Relaxed structures from a DFT study of the aqueous cleavage of the Si-O bond of SiH-O at a corner of the cage Si4O6, whose other corners bear H (a cluster model of hydrogen silsesquioxane) by water; 3 further explicit waters

They can include metastable forms and fragments. Learned potentials proposed many of the starting structures.

The reactants' complex (12 H, 10 O and 4 Si atoms, singlet), relaxed in B3LYP-D4 in a continuum of water:
26
pbc="F F F"
O 0.635 -1.665 0.63
Si -1.013 -1.706 0.393
O -1.636 -2.157 1.863
Si -1.24 -1.258 3.2
O 0.42 -1.256 3.222
Si 1.226 -0.733 1.874
O 0.618 0.786 1.571
Si -1.031 0.955 1.414
O -1.447 -0.116 0.221
O -1.653 0.299 2.804
O 1.906 -0.691 -1.967
O -0.591 -0.303 -3.055
O -0.654 2.254 -2.043
O 1.846 1.891 -0.954
H -1.423 -2.563 -0.708
H -1.845 -1.735 4.434
H 2.675 -0.769 1.993
H -1.456 2.324 1.167
H 1.029 -0.621 -2.42
H 1.727 -1.247 -1.191
H -0.692 0.64 -2.772
H -0.616 -0.282 -4.023
H -0.638 2.975 -2.691
H 0.258 2.232 -1.657
H 1.948 0.968 -1.295
H 1.647 1.776 -0.009

The products' complex (12 H, 10 O and 4 Si atoms, singlet), relaxed in B3LYP-D4 in a continuum of water:
26
pbc="F F F"
O -2.893 0.003 -1.081
Si -1.522 -0.913 -1.207
O -1.059 -1.204 0.352
Si -1.344 -0.314 1.733
O -2.198 1.008 1.227
Si -2.749 1.438 -0.26
O -1.57 2.263 -1.05
Si -0.288 1.719 -1.948
O -0.409 0.065 -1.911
O 0.05 0.092 2.441
O 1.125 2.216 -1.341
O 1.192 -2.989 0.436
O 3.147 -1.121 0.021
O 1.99 1.101 0.921
H -1.714 -2.154 -1.947
H -2.139 -1.091 2.683
H -3.995 2.189 -0.189
H -0.399 2.214 -3.32
H 1.46 1.847 -0.476
H 3.291 -1.081 -0.937
H 1.275 -3.434 1.293
H 0.376 -2.455 0.506
H 2.465 -1.828 0.152
H 2.64 1.633 1.405
H 2.48 0.292 0.591
H 0.788 0.503 1.906

An intermediate (12 H, 10 O and 4 Si atoms, singlet), relaxed in B3LYP-D4 in a continuum of water:
26
pbc="F F F"
O 0.826 3.406 0.713
Si 0.935 3.01 -0.904
O -0.642 2.689 -1.349
Si -1.37 1.44 -0.542
O -1.266 1.848 1.066
Si 0.234 2.208 1.694
O 1.148 0.875 1.414
Si 1.207 0.129 -0.102
O 1.71 1.583 -0.966
O -0.384 0.132 -0.72
O 0.829 -1.505 0.835
O -1.136 -2.086 -2.263
O -1.332 -1.386 2.39
O 0.543 -3.596 -0.739
H 1.521 4.086 -1.697
H -2.737 1.192 -0.981
H 0.178 2.597 3.098
H 2.292 -0.655 -0.7
H 0.762 -2.331 0.26
H 0.024 -1.481 1.431
H -0.915 -1.26 -1.782
H -0.876 -1.919 -3.182
H -1.119 -1.481 3.332
H -1.748 -0.512 2.319
H -0.041 -3.158 -1.409
H 1.357 -3.825 -1.214

An intermediate (12 H, 10 O and 4 Si atoms, singlet), relaxed in B3LYP-D4 in a continuum of water:
26
pbc="F F F"
O -2.072 -0.052 2.447
Si -1.677 1.057 1.268
O -2.685 0.693 0.002
Si -2.532 -0.865 -0.583
O -2.935 -1.834 0.716
Si -1.97 -1.666 2.053
O -0.427 -1.914 1.567
Si 0.406 -0.896 0.497
O -0.153 0.69 0.804
O -0.95 -1.089 -0.85
O 1.929 1.946 -1.804
O 3.317 1.022 0.06
O 0.18 0.419 -2.76
O 1.84 -0.698 1.474
H -1.834 2.433 1.726
H -3.422 -1.098 -1.719
H -2.381 -2.534 3.151
H 1.288 -1.379 -0.581
H 1.203 1.278 -2.178
H 1.465 2.728 -1.455
H 4.097 0.557 -0.282
H 2.5 1.524 -1.016
H -0.264 -0.181 -2.095
H 0.558 -0.165 -3.436
H 1.691 -0.336 2.361
H 2.828 0.359 0.632

A reactant or product on its own (6 H, 7 O and 4 Si atoms, singlet), relaxed in B3LYP-D4 in a continuum of water:
17
pbc="F F F"
O 1.052 -1.266 2.386
Si 1.268 0.213 1.74
O -0.168 1.016 1.59
Si -0.945 1.573 0.252
O -1.813 0.339 -0.403
Si -1.355 -0.859 -1.446
O -1.558 -2.33 -0.78
O 0.236 -0.567 -1.783
Si 1.249 0.604 -1.228
O 1.881 0.113 0.208
O 0.259 1.877 -0.845
H 0.483 -1.923 1.952
H 2.181 0.932 2.626
H -1.774 2.736 0.54
H -2.162 -0.833 -2.664
H -1.119 -2.569 0.053
H 2.283 0.943 -2.197
